Relaxed structures: Fm-3m Ag(111) on Fm-3m NaH(100)

5 cells of Ag(111) on 3 of NaH(100), with [1-21] along [001]; the film is strained by −1.1% and −4.8% in the plane and +2.6% along its normal. The learned potential PET-MAD placed the film on the substrate, for up to three pairs of terminations. DFT then relaxed up to 6 Å on each side of the interface, with the rest of the substrate held and the rest of the film rigid, and the same atoms of each slab alone.

The interface (Ag25H24Na24), relaxed in r2SCAN+rVV10:
73
Lattice="3.3651 3.3651 0 -6.7302 3.3651 0 0 0 43.2" pbc="T T F"
H -0.002 0.004 7.133
H -3.367 3.369 7.133
H -0.002 3.369 7.133
Na -1.68 1.683 7.154
Na -5.045 5.048 7.154
Na -1.68 5.048 7.154
H -1.68 1.69 9.528
H 1.685 1.689 9.528
Na -6.72 3.372 9.522
Na -3.355 3.372 9.522
Na 0.01 3.372 9.522
H -1.68 5.055 9.528
H 0 0 11.896
Na -1.683 1.683 11.896
Na 1.683 1.683 11.896
H -3.365 3.365 11.896
H 0 3.365 11.896
Na -1.683 5.048 11.896
Na 0 0 14.276
H -1.683 1.683 14.276
H 1.683 1.683 14.276
Na -3.365 3.365 14.276
Na 0 3.365 14.276
H -1.683 5.048 14.276
H 0 0 16.655
Na -1.683 1.683 16.655
Na 1.683 1.683 16.655
H -3.365 3.365 16.655
H 0 3.365 16.655
Na -1.683 5.048 16.655
Na 0 0 19.035
H -1.683 1.683 19.035
H 1.683 1.683 19.035
Na -3.365 3.365 19.035
Na 0 3.365 19.035
H -1.683 5.048 19.035
Na -1.679 1.676 21.409
H -3.341 3.34 21.419
H -0.022 3.385 21.417
H 3.365 3.365 21.399
Na -5.046 5.045 21.368
Na -1.683 5.046 21.415
H 1.682 1.683 23.567
Na 0.05 3.312 23.776
Na -3.416 3.415 23.785
Na -3.362 6.724 23.849
H -1.735 1.731 24.014
H -1.626 4.992 23.994
Ag -1.953 1.972 26.089
Ag -1.361 4.745 26.107
Ag 0.709 2.679 26.584
Ag -4.012 4.036 26.603
Ag -6.703 3.358 26.718
Ag -3.57 2.425 28.81
Ag -0.926 3.146 28.776
Ag 1.79 3.845 28.958
Ag -5.577 4.508 29.004
Ag -2.871 5.144 28.97
Ag -0.381 1.643 31.316
Ag 2.311 2.316 31.316
Ag -5.093 2.989 31.316
Ag -2.4 3.662 31.316
Ag 0.292 4.335 31.316
Ag 0.096 0.102 33.717
Ag -1.923 2.121 33.717
Ag 0.769 2.794 33.717
Ag -3.942 4.14 33.717
Ag -1.25 4.813 33.717
Ag 1.237 1.247 36.15
Ag -3.474 2.593 36.15
Ag -0.782 3.266 36.15
Ag 1.91 3.939 36.15
Ag -2.801 5.285 36.15

The strained slab of Fm-3m Ag(111) alone (Ag25), relaxed in r2SCAN+rVV10:
25
Lattice="3.3651 3.3651 0 -6.7302 3.3651 0 0 0 23.04" pbc="T T F"
Ag -2.033 1.988 6.689
Ag 0.661 2.66 6.685
Ag -4.051 4.008 6.692
Ag -1.36 4.68 6.687
Ag -3.379 6.698 6.691
Ag -3.572 2.464 9.116
Ag -0.881 3.138 9.115
Ag 1.811 3.812 9.118
Ag -5.59 4.487 9.116
Ag -2.898 5.16 9.121
Ag -0.397 1.608 11.521
Ag -5.108 2.954 11.521
Ag -2.416 3.627 11.521
Ag 0.276 4.301 11.521
Ag -4.435 5.647 11.521
Ag -1.938 2.086 13.921
Ag 0.754 2.759 13.921
Ag -6.65 3.432 13.921
Ag -3.957 4.105 13.921
Ag -1.265 4.778 13.921
Ag -3.49 2.558 16.355
Ag -0.798 3.231 16.355
Ag 1.894 3.904 16.355
Ag -5.509 4.577 16.355
Ag -2.817 5.25 16.355
